Relaxed crystal structures

CaTaSbO6 (P312), relaxed in r2SCAN:
{"group": "P312", "cell": {"a": 5.287, "c": 4.98}, "sites": [["Ca", "1a", 0, 0, 0], ["Sb", "1d", "1/3", "2/3", 0.5], ["Ta", "1f", "2/3", "1/3", 0.5], ["O", "6l", 0.3705, -0.0009, 0.2827]]}

CaSbAsO6 (P312), relaxed in r2SCAN:
{"group": "P312", "cell": {"a": 5.056, "c": 5.058}, "sites": [["Ca", "1a", 0, 0, 0], ["Sb", "1d", "1/3", "2/3", 0.5], ["As", "1f", "2/3", "1/3", 0.5], ["O", "6l", 0.3825, 0.0206, 0.2911]]}
